Relaxed point defects in BiScTe3 (R3m)

Each is one defect in a periodic cell, named by the atoms that it adds and removes. Nearby atoms may have rearranged, and its site needn't be the most stable one. Unless it was free, the lattice is the bulk crystal's, which may come from another functional.

Te in place of one Sc atom (Bi10Sc9Te31, charge +1), relaxed in r2SCAN+rVV10:
50
Lattice="10.621 -3.6792 0 -4.2484 2.4528 -10.322 0 14.7169 0" pbc="T T T"
Bi 0.019 2.44 -10.311
Bi 4.256 2.449 -10.316
Bi 2.144 6.142 -10.289
Bi -2.12 6.152 -10.266
Bi 2.129 13.489 -10.289
Bi 6.385 -1.237 -10.244
Bi 6.371 6.121 -10.221
Bi 0.005 9.828 -10.219
Bi 4.237 9.819 -10.207
Bi -2.108 13.478 -10.233
Te 2.113 1.215 -8.557
Te 6.35 1.222 -8.526
Te -0.008 4.887 -8.548
Te 4.22 4.868 -8.515
Te -2.145 8.565 -8.479
Te 2.098 8.558 -8.476
Te 6.352 8.576 -8.457
Te 0 12.26 -8.473
Te 4.218 12.267 -8.486
Te -2.114 15.926 -8.495
Te 4.21 0.048 -5.51
Te -2.046 3.722 -5.533
Te 2.124 3.67 -5.48
Te 6.383 3.705 -5.473
Te 0 7.357 -5.488
Te 4.261 7.376 -5.485
Te 2.133 11.041 -5.472
Te 6.377 10.983 -5.543
Te -2.119 11.053 -5.473
Te 0.028 14.71 -5.444
Te 6.392 -1.212 -4.152
Sc 2.122 6.14 -3.961
Sc 0.003 9.804 -3.954
Sc 0.061 2.417 -3.901
Sc 4.259 2.542 -3.916
Sc 8.498 2.534 -3.919
Sc 6.374 6.147 -3.949
Sc 4.185 9.771 -3.909
Sc 8.547 9.767 -3.915
Sc 2.085 13.452 -3.907
Te 8.56 -2.51 -2.169
Te 2.149 1.233 -2.179
Te 6.377 1.302 -2.184
Te -0.007 4.923 -2.186
Te 4.241 4.938 -2.176
Te 8.499 4.934 -2.165
Te 2.104 8.56 -2.177
Te 6.365 8.576 -2.174
Te -0.005 12.232 -2.159
Te 4.197 12.216 -2.154

Te in place of one Sc atom (Bi10Sc9Te31, charge -1), relaxed in r2SCAN+rVV10:
50
Lattice="10.621 -3.6792 0 -4.2484 2.4528 -10.322 0 14.7169 0" pbc="T T T"
Bi -2.047 13.53 -10.295
Bi 2.131 13.499 -10.304
Bi -2.123 6.139 -10.227
Bi 6.375 6.129 -10.21
Bi 0.038 9.817 -10.178
Bi 4.24 9.782 -10.164
Te 2.084 1.222 -8.565
Te 0.04 4.877 -8.571
Te 6.332 1.212 -8.522
Te 4.199 4.857 -8.531
Te 2.108 8.524 -8.481
Te 6.36 8.527 -8.471
Te -2.149 8.562 -8.451
Te 0.001 12.273 -8.476
Te 4.237 12.278 -8.506
Te -2.114 15.927 -8.521
Te 3.923 0.247 -5.566
Te -1.759 3.937 -5.607
Te 0.026 7.393 -5.452
Te 6.373 10.612 -5.547
Te 2.142 3.687 -5.43
Te 6.389 3.707 -5.438
Te 4.237 7.334 -5.432
Te -2.094 11.023 -5.43
Te 2.16 11.062 -5.433
Te -0.021 14.724 -5.409
Te 6.384 -1.236 -5.341
Sc 0.026 2.451 -3.89
Sc 4.274 2.538 -3.868
Sc 8.507 2.531 -3.872
Sc 2.112 6.137 -3.924
Sc 6.382 6.14 -3.926
Sc 0.037 9.814 -3.926
Sc 4.195 9.76 -3.867
Sc 8.542 9.766 -3.861
Sc 2.084 13.476 -3.879
Te 8.519 -2.491 -2.158
Te 6.39 1.232 -2.211
Te -0.001 4.898 -2.15
Te 4.243 4.947 -2.151
Te 8.528 4.954 -2.164
Te 4.217 12.246 -2.156
Te 2.132 1.255 -2.149
Te 2.106 8.55 -2.148
Te 6.36 8.556 -2.123
Te 0.003 12.234 -2.136
Bi 6.391 3.573 -0.08
Bi 10.581 -3.644 -0.012
Bi 4.243 -0.041 -0.014
Bi 8.482 -0.013 -0.008

Te in place of one Sc atom (Bi10Sc9Te31, charge -3), loosely relaxed in r2SCAN+rVV10:
50
Lattice="10.621 -3.6792 0 -4.2484 2.4528 -10.322 0 14.7169 0" pbc="T T T"
Bi 4.222 2.432 -10.288
Bi 4.26 9.809 -10.27
Bi -2.122 13.64 -10.292
Bi 2.127 13.555 -10.281
Bi 6.401 -1.171 -10.243
Bi 0.003 2.499 -10.212
Bi -2.109 6.123 -10.202
Bi -0.008 9.848 -10.241
Te 6.301 8.365 -8.629
Te 2.115 1.246 -8.472
Te 4.199 4.879 -8.545
Te 0.024 4.96 -8.457
Te -2.161 8.594 -8.488
Te 2.106 8.586 -8.546
Te -0.043 12.296 -8.52
Te 4.238 12.277 -8.516
Te 6.347 1.24 -8.445
Te -2.048 15.953 -8.399
Te 6.356 10.309 -6.21
Te 4.085 0.171 -5.516
Te 6.398 3.73 -5.454
Te -1.946 3.836 -5.54
Te 2.161 3.781 -5.448
Te 4.237 7.361 -5.41
Te 0.045 7.459 -5.438
Te -2.066 11.047 -5.391
Te 2.18 11.14 -5.441
Te -0.06 14.774 -5.431
Te 6.356 12.245 -4.345
Sc 8.519 2.445 -3.975
Sc 0.003 2.526 -3.992
Sc 4.255 2.457 -3.959
Sc 4.429 10.003 -4.027
Sc 8.292 9.998 -4.008
Sc 2.124 13.604 -3.961
Sc 2.123 6.206 -3.914
Sc 6.383 6.161 -3.943
Sc 0.078 9.884 -3.903
Te 6.39 1.21 -2.191
Te 2.134 1.294 -2.172
Te 0.004 4.885 -2.212
Te 4.249 4.944 -2.17
Te 8.526 4.948 -2.187
Te 2.167 8.647 -2.178
Te 6.358 8.622 -2.177
Te -0.049 12.351 -2.206
Te 8.707 -2.487 -1.959
Te 4.07 12.304 -1.957
Bi 6.365 3.59 -0.08
Bi 10.601 3.561 -0.04

Te in place of one Sc atom (Bi10Sc9Te31, charge -5), loosely relaxed in r2SCAN+rVV10:
50
Lattice="10.621 -3.6792 0 -4.2484 2.4528 -10.322 0 14.7169 0" pbc="T T T"
Bi -4.237 9.844 -10.3
Bi 0.065 2.542 -10.235
Bi 3.933 2.703 -10.181
Bi -2.163 6.115 -10.222
Bi 4.19 9.735 -10.217
Bi 0.11 9.79 -10.2
Bi 2.175 13.516 -10.239
Bi -2.006 13.584 -10.218
Te 2.122 8.427 -8.605
Te 6.34 1.183 -8.501
Te 6.306 8.487 -8.514
Te -2.123 8.594 -8.528
Te 4.278 12.246 -8.486
Te -2.128 15.975 -8.477
Te 2.012 1.205 -8.414
Te -0.056 4.926 -8.432
Te 0.034 12.259 -8.447
Te 4.424 4.967 -8.328
Te 6.808 10.299 -5.679
Te 3.86 0.415 -5.614
Te -1.872 3.841 -5.605
Te 6.411 3.841 -5.467
Te 0.072 7.43 -5.45
Te 2.12 3.834 -5.447
Te -2.031 10.969 -5.371
Te 2.068 11.062 -5.444
Te 0.009 14.741 -5.363
Te 4.233 7.477 -5.344
Te 5.648 12.79 -5.169
Sc 4.427 10.176 -4.088
Sc 8.503 2.471 -4.021
Sc 2.22 13.525 -3.968
Sc -0.024 2.544 -3.944
Sc 4.28 2.639 -3.92
Sc 2.13 6.211 -3.863
Sc 6.365 6.199 -3.889
Sc 0.037 9.774 -3.829
Sc 8.698 9.752 -3.734
Te 6.294 1.043 -2.769
Te 2.14 1.298 -2.179
Te 8.481 4.891 -2.165
Te 4.227 5 -2.156
Te 2.184 8.643 -2.155
Te 8.525 -2.474 -2.142
Te -0.067 4.897 -2.147
Te 6.37 8.672 -2.136
Te 0.124 12.223 -2.109
Te 4.155 12.289 -1.984
Bi 6.441 2.823 -0.172
Bi 10.593 -3.575 -0.011

Te in place of one Sc atom (Bi10Sc9Te31, charge -2, atomic moments summing to 0.6 μB), relaxed in r2SCAN+rVV10:
50
Lattice="10.621 -3.6792 0 -4.2484 2.4528 -10.322 0 14.7169 0" pbc="T T T"
Bi -0.026 2.518 -10.268
Bi 2.14 13.524 -10.275
Bi -2.105 6.129 -10.238
Bi 4.24 9.768 -10.217
Bi 0.018 9.856 -10.221
Bi -2.113 13.553 -10.14
Te 2.081 1.255 -8.556
Te 4.221 4.845 -8.582
Te 6.34 1.213 -8.526
Te 0.014 4.935 -8.473
Te 6.24 8.386 -8.476
Te 2.095 8.538 -8.531
Te -2.153 8.576 -8.512
Te 4.262 12.257 -8.512
Te 0.005 12.268 -8.445
Te -2.124 16.014 -8.446
Te 6.665 10.435 -5.809
Te 4.005 0.27 -5.595
Te -1.935 3.828 -5.567
Te 6.405 3.746 -5.459
Te 2.185 3.755 -5.455
Te 0.054 7.421 -5.453
Te 2.138 11.08 -5.479
Te 4.247 7.439 -5.392
Te -2.059 10.999 -5.441
Te 0.024 14.728 -5.422
Te 5.777 12.803 -4.661
Sc 8.526 2.435 -3.98
Sc -0.013 2.523 -3.999
Sc 4.392 10.083 -4.016
Sc 4.286 2.554 -3.901
Sc 2.143 6.199 -3.924
Sc 6.377 6.177 -3.942
Sc 0.067 9.819 -3.902
Sc 2.175 13.505 -3.945
Sc 8.633 9.745 -3.847
Te 8.547 -2.514 -2.164
Te 6.376 1.201 -2.218
Te 2.135 1.274 -2.201
Te 0.011 4.888 -2.188
Te 8.518 4.935 -2.196
Te 4.257 4.973 -2.159
Te 2.171 8.63 -2.176
Te 6.387 8.632 -2.165
Te 0.062 12.241 -2.137
Te 4.047 12.217 -1.886
Bi 6.369 3.562 -0.076
Bi 10.598 -3.636 -0.02
Bi 8.483 -0.017 -0.032
Bi 0.009 7.345 -0.01

Te in place of one Bi atom (Bi9Sc10Te31, charge +1), loosely relaxed in r2SCAN+rVV10:
50
Lattice="10.621 -3.6792 0 -4.2484 2.4528 -10.322 0 14.7169 0" pbc="T T T"
Bi 0.003 2.475 -10.294
Bi 4.225 2.462 -10.292
Bi -2.095 6.138 -10.306
Bi 2.141 6.144 -10.267
Bi 6.38 6.119 -10.274
Bi 0.012 9.818 -10.269
Bi 4.266 9.794 -10.31
Bi -2.13 13.469 -10.291
Bi 2.11 13.51 -10.303
Te 6.37 -1.214 -10.196
Te 2.089 1.208 -8.52
Te 6.347 1.155 -8.517
Te -0.011 4.898 -8.521
Te 4.235 4.878 -8.51
Te -2.145 8.551 -8.515
Te 2.122 8.586 -8.514
Te 6.354 8.561 -8.522
Te -0.018 12.253 -8.513
Te 4.257 12.269 -8.521
Te -2.181 15.948 -8.514
Te 4.257 0.023 -5.462
Te -2.115 3.684 -5.461
Te 2.132 3.687 -5.471
Te 6.389 3.663 -5.503
Te 0.018 7.383 -5.478
Te 4.256 7.362 -5.483
Te -2.103 11.051 -5.481
Te 2.158 11.067 -5.51
Te 6.39 11.057 -5.467
Te -0.011 14.748 -5.517
Sc 6.373 -1.225 -3.951
Sc 0.002 2.457 -3.96
Sc 4.248 2.467 -3.962
Sc 8.516 2.452 -3.97
Sc 2.127 6.135 -3.965
Sc 6.381 6.134 -3.983
Sc 0.019 9.827 -3.973
Sc 4.261 9.809 -3.973
Sc 8.501 9.814 -3.966
Sc 2.113 13.502 -3.982
Te 8.532 -2.482 -2.15
Te 2.096 1.205 -2.168
Te 6.373 1.222 -2.173
Te -0.003 4.905 -2.186
Te 4.246 4.897 -2.185
Te 8.502 4.919 -2.203
Te 2.123 8.6 -2.189
Te 6.37 8.572 -2.199
Te 0.008 12.305 -2.172
Te 4.249 12.262 -2.195

Sc in place of one Te atom (Bi10Sc11Te29, charge +1), relaxed in r2SCAN+rVV10:
50
Lattice="10.621 -3.6792 0 -4.2484 2.4528 -10.322 0 14.7169 0" pbc="T T T"
Bi 4.238 2.513 -10.312
Bi -0.047 2.959 -10.259
Bi 2.012 6.25 -10.159
Te 6.536 1.254 -8.8
Te -1.946 8.285 -8.782
Te 4.284 12.323 -8.752
Te -2.091 16.029 -8.737
Te 2.033 1.384 -8.608
Te 4.254 4.927 -8.574
Te 6.408 8.484 -8.635
Te 2.227 8.726 -8.56
Te 0.014 12.283 -8.617
Bi -0.449 5.559 -8.37
Sc 6.379 -1.119 -7.11
Te 6.493 3.746 -5.594
Te 2.169 3.76 -5.599
Te 0.131 7.393 -5.561
Te -2.086 11.106 -5.611
Te 2.206 11.126 -5.586
Te 0.04 14.792 -5.585
Te 4.332 0.087 -5.514
Te -2.117 3.718 -5.518
Te 4.309 7.458 -5.55
Te 6.418 11.182 -5.517
Sc 4.37 2.64 -4.05
Sc 8.578 9.821 -4.058
Sc 0.03 9.892 -4.11
Sc 0.114 2.478 -4.012
Sc 8.585 2.568 -3.999
Sc 2.228 6.146 -3.997
Sc 6.412 6.198 -4.036
Sc 4.247 9.874 -4.003
Sc 2.106 13.539 -4.036
Sc 6.365 -1.137 -3.755
Te 2.236 1.291 -2.36
Te 8.549 -2.408 -2.286
Te 0.037 4.921 -2.321
Te 4.34 4.968 -2.277
Te 8.617 4.972 -2.283
Te 2.152 8.652 -2.267
Te 6.454 8.677 -2.292
Te 0.057 12.275 -2.318
Te 6.428 1.356 -2.218
Te 4.242 12.327 -2.228
Bi 0.113 0.128 -0.296
Bi 0.062 7.175 -0.095
Bi 8.597 7.322 -0.077
Bi 2.128 10.926 -0.066
Bi 6.294 11.227 -0.056
Bi 4.32 7.35 -0.036

Sc in place of one Te atom (Bi10Sc11Te29, charge +3), relaxed in r2SCAN+rVV10:
50
Lattice="10.621 -3.6792 0 -4.2484 2.4528 -10.322 0 14.7169 0" pbc="T T T"
Bi -4.219 2.464 -10.297
Bi 2.103 6.119 -10.267
Bi 4.245 9.741 -10.274
Bi -4.219 9.816 -10.309
Bi -2.131 13.543 -10.299
Bi 4.072 2.4 -10.18
Bi -0.046 9.748 -10.246
Bi 0.306 2.318 -10.118
Te 6.297 1.226 -8.558
Te -0.033 4.828 -8.55
Te 4.228 4.858 -8.56
Te 0 12.258 -8.59
Te 4.204 12.261 -8.59
Te -2.091 15.959 -8.557
Te -2.153 8.542 -8.526
Te 2.1 8.548 -8.506
Te 6.367 8.553 -8.536
Sc 2.182 1.369 -6.955
Te 4.219 0.073 -5.576
Te 6.375 11.095 -5.556
Te 0.085 14.804 -5.623
Te -2.095 3.715 -5.492
Te 2.148 3.722 -5.523
Te 6.38 3.68 -5.491
Te -0.007 7.398 -5.508
Te 4.253 7.396 -5.478
Te -2.152 11.104 -5.496
Te 2.101 11.084 -5.527
Sc 6.463 -1.246 -3.985
Sc 8.524 2.473 -3.967
Sc 6.366 6.104 -4.005
Sc -0.024 9.849 -3.986
Sc 8.445 9.847 -4.005
Sc 4.229 9.888 -4.02
Sc -0.014 2.502 -3.891
Sc 4.309 2.503 -3.872
Sc 2.105 6.296 -3.925
Sc 2.112 13.45 -3.934
Te 8.529 -2.438 -2.253
Te -0.035 12.321 -2.253
Te 4.251 12.325 -2.274
Te 2.159 1.226 -2.203
Te 6.342 1.188 -2.217
Te 0.026 4.902 -2.212
Te 8.466 4.922 -2.2
Te 4.236 4.954 -2.23
Te 2.119 8.638 -2.199
Te 6.377 8.692 -2.188
Bi 6.355 10.885 -0.083
Bi 2.089 3.647 0

Sc in place of one Te atom (Bi10Sc11Te29, charge +5), loosely relaxed in r2SCAN+rVV10:
50
Lattice="10.621 -3.6792 0 -4.2484 2.4528 -10.322 0 14.7169 0" pbc="T T T"
Bi -4.235 9.804 -10.295
Bi 4.282 9.842 -10.235
Te 6.182 1.297 -8.663
Te 0.12 4.958 -8.675
Te 2.047 1.24 -8.638
Te 4.198 4.903 -8.632
Te -2.079 8.529 -8.625
Te 2.136 8.56 -8.585
Te -0.027 12.189 -8.6
Te -2.153 15.753 -8.619
Te 6.363 8.514 -8.512
Te 4.219 12.306 -8.503
Sc -2.161 3.674 -7.843
Te 6.512 3.789 -5.652
Te 2.193 10.951 -5.693
Te 0.032 7.374 -5.568
Te 4.25 7.351 -5.596
Te -2.083 11.068 -5.597
Te 6.409 11.068 -5.561
Te 2.104 3.619 -5.483
Te 0.079 14.768 -5.456
Te 4.174 0.033 -5.408
Te 8.375 0.096 -5.166
Sc 4.443 2.608 -4.231
Sc 2.142 6.111 -4.067
Sc 6.399 6.22 -4.083
Sc 4.31 9.755 -4.067
Sc 0.049 9.852 -4.111
Sc 2.105 13.25 -4.145
Sc -0.055 2.468 -4.02
Sc 8.518 9.807 -4.042
Sc 6.181 -1.352 -3.912
Sc 8.553 2.697 -3.944
Te 6.315 1.265 -2.259
Te 4.245 4.845 -2.317
Te 0.013 4.892 -2.252
Te 2.132 8.581 -2.292
Te 6.397 8.585 -2.26
Te 0.034 12.251 -2.274
Te 8.525 -2.462 -2.235
Te 8.522 5.02 -2.225
Te 4.153 12.201 -2.22
Bi 8.323 0.151 -0.221
Bi 6.551 3.836 -0.191
Bi 4.27 -0.087 -0.089
Bi 2.149 3.797 -0.128
Bi 4.343 7.359 -0.063
Bi 2.069 10.743 -0.133
Bi 10.494 10.977 -0.054
Bi 6.34 10.992 -0.008

Sc in place of one Te atom (Bi10Sc11Te29, charge -1, atomic moments summing to 1.3 μB), relaxed in r2SCAN+rVV10:
50
Lattice="10.621 -3.6792 0 -4.2484 2.4528 -10.322 0 14.7169 0" pbc="T T T"
Bi -1.797 5.982 -10.291
Bi -2.072 13.526 -10.266
Bi 2.115 6.012 -10.19
Te 6.437 1.261 -8.688
Te 2.023 1.365 -8.703
Te 4.248 12.214 -8.687
Te -1.893 16.082 -8.739
Te 4.361 4.864 -8.568
Te -2.01 8.517 -8.63
Te 6.414 8.497 -8.607
Te 2.197 8.568 -8.583
Te 0.066 12.292 -8.574
Bi 0.118 4.609 -8.395
Sc 6.477 -1.284 -7.087
Te 6.481 3.718 -5.581
Te 0.089 7.348 -5.597
Te -2.024 11.066 -5.577
Te 2.218 11.06 -5.576
Te 0.107 14.727 -5.563
Te 4.353 0.017 -5.529
Te -2.034 3.661 -5.516
Te 2.259 3.705 -5.541
Te 4.325 7.393 -5.529
Te 6.464 11.023 -5.523
Sc 0.081 9.792 -4.072
Sc 0.184 2.416 -3.993
Sc 4.402 2.514 -4.008
Sc 8.566 2.488 -3.997
Sc 2.187 6.154 -4.01
Sc 6.472 6.177 -4.04
Sc 4.274 9.84 -3.988
Sc 8.635 9.803 -4.019
Sc 2.196 13.459 -4.004
Sc 6.427 -1.218 -3.858
Te 8.599 -2.465 -2.261
Te 2.266 1.214 -2.323
Te 6.463 1.277 -2.255
Te 0.063 4.906 -2.324
Te 4.349 4.928 -2.261
Te 8.605 4.941 -2.304
Te 6.48 8.616 -2.28
Te 0.097 12.246 -2.284
Te 2.202 8.612 -2.247
Te 4.292 12.252 -2.238
Bi 0.2 0.019 -0.135
Bi 0.104 7.252 -0.065
Bi 8.574 7.262 -0.07
Bi 8.398 0.022 -0.039
Bi 4.365 7.385 -0.016
Bi 6.362 11.252 -0.021

Sc in place of one Te atom (Bi10Sc11Te29, charge -3), loosely relaxed in r2SCAN+rVV10:
50
Lattice="10.621 -3.6792 0 -4.2484 2.4528 -10.322 0 14.7169 0" pbc="T T T"
Bi -1.732 5.916 -10.264
Bi 2.203 13.645 -10.315
Bi -4.009 2.506 -10.216
Bi 2.008 5.927 -10.212
Bi -2.059 13.586 -10.242
Te 2.056 1.332 -8.742
Te -2.033 8.574 -8.667
Te -1.754 16.085 -8.702
Te 6.482 1.391 -8.597
Te 4.318 4.869 -8.614
Te 6.394 8.507 -8.625
Te 2.191 8.554 -8.643
Te 0.069 12.296 -8.598
Te 4.08 12.066 -8.518
Bi 0.088 4.593 -8.436
Sc 6.455 -1.285 -7.226
Te 2.251 3.742 -5.561
Te 6.479 3.719 -5.584
Te 0.085 7.379 -5.567
Te -2.032 11.075 -5.57
Te 0.108 14.715 -5.57
Te 4.385 -0.021 -5.535
Te -2.053 3.654 -5.543
Te 4.319 7.404 -5.523
Te 6.479 11.031 -5.544
Te 2.19 11.06 -5.515
Sc 0.192 2.419 -4.021
Sc 4.374 2.497 -4.03
Sc 8.564 2.482 -4.006
Sc 2.17 6.176 -4.002
Sc 6.464 6.174 -4.048
Sc 0.05 9.807 -4.026
Sc 8.651 9.813 -4.005
Sc 4.28 9.867 -3.99
Sc 2.214 13.472 -3.979
Sc 6.457 -1.251 -3.893
Te 2.275 1.225 -2.413
Te 8.626 -2.473 -2.262
Te 6.473 1.247 -2.295
Te 0.061 4.907 -2.335
Te 4.342 4.924 -2.281
Te 8.567 4.94 -2.31
Te 6.474 8.614 -2.311
Te 0.104 12.269 -2.268
Te 2.196 8.63 -2.248
Te 4.318 12.251 -2.234
Bi 0.082 7.282 -0.078
Bi 8.566 7.306 -0.069
Bi 8.443 -0.005 -0.041
Bi 4.354 7.384 -0.02

Sc in place of one Te atom (Bi10Sc11Te29, charge +2, atomic moments summing to 0.7 μB), relaxed in r2SCAN+rVV10:
50
Lattice="10.621 -3.6792 0 -4.2484 2.4528 -10.322 0 14.7169 0" pbc="T T T"
Bi -4.209 2.464 -10.316
Bi 2.11 6.072 -10.288
Bi -0.034 9.749 -10.27
Bi 4.249 9.734 -10.292
Bi -4.239 9.772 -10.319
Bi -2.139 13.527 -10.312
Bi 4.029 2.28 -9.991
Bi 0.278 2.24 -9.917
Te 6.358 8.527 -8.552
Te 0.004 12.263 -8.603
Te 4.216 12.252 -8.603
Te 6.378 1.203 -8.528
Te -0.022 4.842 -8.523
Te 4.227 4.849 -8.536
Te -2.142 8.54 -8.541
Te 2.108 8.534 -8.531
Te -2.178 15.914 -8.517
Sc 2.166 1.43 -7.089
Te 0.092 14.826 -5.651
Te 4.204 0.092 -5.609
Te -2.1 3.715 -5.515
Te 2.162 3.727 -5.533
Te 6.388 3.694 -5.49
Te -0.01 7.409 -5.499
Te 4.25 7.418 -5.469
Te -2.151 11.122 -5.495
Te 2.1 11.099 -5.529
Te 6.355 11.108 -5.542
Sc 6.443 -1.207 -3.989
Sc 8.513 2.443 -3.954
Sc 6.363 6.119 -4.006
Sc -0.023 9.86 -3.992
Sc 4.217 9.903 -4
Sc 8.461 9.886 -4.02
Sc 2.119 13.483 -3.954
Sc -0.001 2.509 -3.91
Sc 4.322 2.481 -3.881
Sc 2.096 6.279 -3.933
Te 8.523 -2.412 -2.268
Te -0.029 12.337 -2.26
Te 4.243 12.349 -2.256
Te 2.138 1.25 -2.241
Te 6.361 1.188 -2.206
Te 0.034 4.907 -2.232
Te 4.252 4.949 -2.236
Te 8.472 4.93 -2.209
Te 2.116 8.638 -2.202
Te 6.394 8.717 -2.194
Bi 6.376 10.912 -0.075
Bi 2.11 3.625 -0.011

Sc in place of one Te atom (Bi10Sc11Te29, charge +4, atomic moments summing to 0.5 μB), relaxed in r2SCAN+rVV10:
50
Lattice="10.621 -3.6792 0 -4.2484 2.4528 -10.322 0 14.7169 0" pbc="T T T"
Bi -4.222 9.773 -10.296
Bi 2.116 13.462 -10.32
Bi 4.296 9.883 -10.232
Te 1.976 1.258 -8.68
Te -2.08 8.492 -8.652
Te 6.147 1.344 -8.611
Te 4.195 4.905 -8.625
Te 0.123 4.968 -8.648
Te 2.148 8.574 -8.579
Te -0.014 12.177 -8.601
Te -2.142 15.704 -8.587
Te 6.369 8.508 -8.528
Te 4.279 12.345 -8.55
Sc -2.195 3.655 -7.938
Te 2.187 10.965 -5.665
Te 6.505 3.784 -5.639
Te 0.035 7.382 -5.558
Te 4.247 7.351 -5.583
Te -2.081 11.064 -5.585
Te 2.112 3.611 -5.487
Te 6.406 11.071 -5.544
Te 4.18 0.019 -5.419
Te 0.084 14.763 -5.445
Te 8.396 0.088 -5.229
Sc 4.439 2.587 -4.213
Sc 2.138 6.097 -4.058
Sc 6.399 6.217 -4.066
Sc 4.305 9.761 -4.055
Sc 0.049 9.852 -4.093
Sc 2.115 13.265 -4.114
Sc -0.052 2.472 -4.011
Sc 8.518 9.805 -4.034
Sc 6.197 -1.329 -3.919
Sc 8.553 2.675 -3.949
Te 6.313 1.269 -2.255
Te 4.237 4.831 -2.31
Te 0.008 4.884 -2.255
Te 2.134 8.572 -2.288
Te 6.397 8.585 -2.26
Te 0.04 12.27 -2.253
Te 8.536 -2.456 -2.23
Te 8.517 5.008 -2.229
Te 4.164 12.214 -2.213
Bi 4.102 0.008 -0.165
Bi 8.277 0.121 -0.189
Bi 2.132 3.645 -0.152
Bi 6.554 3.846 -0.169
Bi 0.034 0.035 -0.12
Bi 4.33 7.33 -0.051
Bi 2.089 10.747 -0.125

Sc in place of one Te atom (Bi10Sc11Te29, charge -2, atomic moments summing to 0.7 μB), loosely relaxed in r2SCAN+rVV10:
50
Lattice="10.621 -3.6792 0 -4.2484 2.4528 -10.322 0 14.7169 0" pbc="T T T"
Bi -2.074 13.52 -10.252
Bi -1.707 5.932 -10.245
Bi 2.024 5.942 -10.173
Te -1.864 16.088 -8.754
Te 6.462 1.27 -8.684
Te 1.988 1.368 -8.749
Te 4.272 12.209 -8.681
Te 4.331 4.853 -8.584
Te 6.392 8.504 -8.604
Te -2.033 8.558 -8.633
Te 2.199 8.585 -8.606
Te 0.066 12.295 -8.575
Bi 0.114 4.592 -8.418
Sc 6.5 -1.272 -7.105
Te 6.484 3.718 -5.576
Te 0.086 7.352 -5.568
Te -2.027 11.068 -5.576
Te 2.218 11.064 -5.574
Te 0.103 14.729 -5.567
Te 4.363 0.016 -5.54
Te -2.024 3.677 -5.522
Te 2.252 3.719 -5.533
Te 4.316 7.394 -5.521
Te 6.47 11.029 -5.527
Sc 0.079 9.79 -4.066
Sc 0.185 2.423 -3.994
Sc 4.397 2.515 -4.014
Sc 8.573 2.492 -3.981
Sc 2.173 6.161 -3.991
Sc 6.469 6.176 -4.037
Sc 4.272 9.85 -3.989
Sc 8.64 9.8 -4.019
Sc 2.199 13.462 -4.008
Sc 6.435 -1.218 -3.865
Te 2.264 1.209 -2.35
Te 8.601 -2.473 -2.268
Te 6.471 1.266 -2.273
Te 0.064 4.904 -2.307
Te 4.348 4.927 -2.263
Te 8.599 4.958 -2.303
Te 6.476 8.619 -2.295
Te 0.105 12.25 -2.282
Te 2.193 8.625 -2.244
Te 4.296 12.253 -2.239
Bi 0.23 0.03 -0.126
Bi 0.086 7.261 -0.054
Bi 8.556 7.267 -0.075
Bi 8.398 0.003 -0.039
Bi 4.351 7.376 0
Bi 6.389 11.231 -0.002

Bi in place of one Te atom (Bi20Sc19Te56, charge -1), relaxed in r2SCAN+rVV10:
95
Lattice="-4.2484 9.8113 -10.322 -14.8694 3.6792 0 -4.2484 12.2641 10.322" pbc="T T T"
Bi -19.115 13.502 -10.246
Te -17.01 12.258 -8.491
Te -12.749 12.265 -8.497
Te -8.509 12.265 -8.498
Te -8.486 7.368 -5.456
Te -4.239 7.371 -5.461
Te -14.866 11.049 -5.455
Te -10.614 11.041 -5.476
Te -6.359 11.043 -5.461
Te -16.997 14.718 -5.459
Te -12.742 14.71 -5.475
Te -8.481 14.734 -5.473
Te -19.102 18.393 -5.454
Sc -12.755 17.158 -3.951
Sc -10.604 6.147 -3.94
Sc -6.349 6.141 -3.936
Sc -16.989 9.824 -3.933
Sc -12.732 9.831 -3.947
Sc -8.48 9.833 -3.934
Sc -4.235 9.819 -3.92
Sc -14.864 13.508 -3.932
Sc -10.601 13.496 -3.95
Sc -6.363 13.49 -3.932
Sc -16.976 17.164 -3.93
Sc -8.485 17.175 -3.939
Te -8.506 4.899 -2.177
Te -4.253 4.868 -2.201
Te -14.873 8.586 -2.174
Te -10.63 8.585 -2.176
Te -6.385 8.58 -2.168
Te -16.997 12.262 -2.163
Te -12.758 12.265 -2.175
Te -8.534 12.286 -2.203
Te -19.125 15.947 -2.162
Te -6.376 15.947 -2.176
Te -14.845 15.961 -2.193
Te -10.625 15.956 -2.185
Te -16.994 19.623 -2.171
Te -12.746 19.625 -2.183
Te -8.498 19.626 -2.179
Bi -10.61 3.684 0.081
Bi -6.351 3.708 0.064
Bi -2.129 3.712 0.068
Bi -12.735 7.369 0.082
Bi -8.474 7.37 0.085
Bi -14.868 11.047 0.086
Bi -10.588 11.038 0.064
Bi -12.759 14.711 0.062
Bi -8.483 14.694 0.063
Bi -19.112 18.386 0.083
Bi -14.877 18.376 0.068
Bi -10.616 18.39 0.068
Bi -21.236 22.076 0.078
Bi -16.986 22.083 0.076
Bi -12.743 22.082 0.069
Bi -4.241 7.479 0.209
Bi -6.265 10.977 0.209
Bi -17.085 14.66 0.214
Te -14.89 6.131 1.826
Te -10.633 6.122 1.832
Te -6.395 6.116 1.849
Te -12.743 9.808 1.827
Te -8.519 9.794 1.847
Te -10.635 13.478 1.815
Te -6.387 13.497 1.842
Te -12.76 17.156 1.823
Te -8.511 17.153 1.822
Te -19.132 20.844 1.832
Te -14.884 20.837 1.821
Te -10.639 20.843 1.825
Te -16.993 9.799 1.851
Te -14.865 13.472 1.851
Te -17.012 17.178 1.852
Bi -4.26 9.8 2.186
Te -8.481 12.266 4.847
Te -10.621 15.949 4.845
Te -10.624 8.59 4.852
Te -6.357 8.589 4.853
Te -16.971 12.272 4.863
Te -12.73 12.263 4.857
Te -19.1 15.957 4.859
Te -14.857 15.952 4.86
Te -6.352 15.955 4.851
Te -16.983 19.637 4.863
Sc -14.841 11.032 6.38
Sc -10.598 11.042 6.37
Sc -6.367 11.046 6.378
Sc -16.97 14.731 6.39
Sc -12.725 14.72 6.375
Sc -8.483 14.739 6.371
Sc -19.104 18.417 6.381
Te -14.873 13.487 8.142
Te -10.627 13.479 8.137
Te -6.375 13.482 8.138
Te -16.999 17.169 8.145
